Relaxed structures: P-3m1 CaMg2Bi2(0001) on Pm-3m BaSnO3(110)

5 cells of CaMg2Bi2(0001) on 4 of BaSnO3(110), with [1-100] along [001]; the film is strained by +0.6% and −1.5% in the plane and +0.3% along its normal. The learned potential PET-MAD placed the film on the substrate, for up to three pairs of terminations. DFT then relaxed up to 6 Å on each side of the interface, with the rest of the substrate held and the rest of the film rigid, and the same atoms of each slab alone.

The strained slab of P-3m1 CaMg2Bi2(0001) alone (30 Bi, 15 Ca and 30 Mg atoms), relaxed in r2SCAN+rVV10:
75
Lattice="-8.2465 0 0 -4.1233 -11.6624 0 0 0 34.56" pbc="T T F"
Mg -5.868 -10.306 6.984
Mg -9.993 -7.974 6.983
Mg -5.869 -5.641 6.98
Mg -1.746 -3.309 6.981
Mg -5.87 -0.976 6.982
Bi -8.596 -10.307 7.617
Bi -4.473 -7.973 7.62
Bi -8.597 -5.642 7.615
Bi -4.473 -3.309 7.615
Bi -0.35 -0.978 7.618
Ca -11.353 -10.312 9.592
Ca -7.231 -7.978 9.592
Ca -3.108 -5.646 9.591
Ca -7.231 -3.314 9.59
Ca -3.108 -0.982 9.591
Bi -5.852 -10.31 11.457
Bi -9.975 -7.978 11.457
Bi -5.852 -5.645 11.457
Bi -1.728 -3.313 11.456
Bi -5.852 -0.981 11.457
Mg -8.582 -10.31 12.458
Mg -4.459 -7.978 12.458
Mg -8.582 -5.645 12.458
Mg -4.459 -3.313 12.458
Mg -8.582 -0.98 12.458
Mg -5.856 -10.312 14.423
Mg -9.979 -7.979 14.423
Mg -5.856 -5.647 14.423
Mg -1.732 -3.314 14.423
Mg -5.856 -0.982 14.423
Bi -8.59 -10.311 15.424
Bi -4.467 -7.979 15.424
Bi -8.59 -5.646 15.424
Bi -4.467 -3.314 15.424
Bi -8.59 -0.981 15.424
Ca -11.342 -10.311 17.28
Ca -7.219 -7.979 17.28
Ca -3.096 -5.646 17.28
Ca -7.219 -3.314 17.28
Ca -3.096 -0.981 17.28
Bi -5.848 -10.311 19.135
Bi -9.971 -7.979 19.135
Bi -5.848 -5.646 19.135
Bi -1.725 -3.314 19.135
Bi -5.848 -0.981 19.135
Mg -8.582 -10.31 20.135
Mg -4.459 -7.978 20.135
Mg -8.582 -5.645 20.135
Mg -4.459 -3.313 20.135
Mg -8.582 -0.98 20.135
Mg -5.856 -10.312 22.1
Mg -9.979 -7.979 22.1
Mg -5.856 -5.647 22.1
Mg -1.732 -3.314 22.1
Mg -5.856 -0.982 22.1
Bi -8.59 -10.311 23.101
Bi -4.467 -7.979 23.101
Bi -8.59 -5.646 23.101
Bi -4.467 -3.314 23.101
Bi -8.59 -0.981 23.101
Ca -11.332 -10.313 24.969
Ca -7.208 -7.981 24.969
Ca -3.085 -5.648 24.969
Ca -7.208 -3.316 24.969
Ca -3.085 -0.984 24.969
Bi -5.845 -10.315 26.944
Bi -9.968 -7.982 26.944
Bi -5.845 -5.65 26.944
Bi -1.721 -3.317 26.944
Bi -5.845 -0.985 26.944
Mg -8.577 -10.312 27.58
Mg -4.453 -7.979 27.58
Mg -8.577 -5.647 27.58
Mg -4.453 -3.314 27.58
Mg -8.577 -0.982 27.58
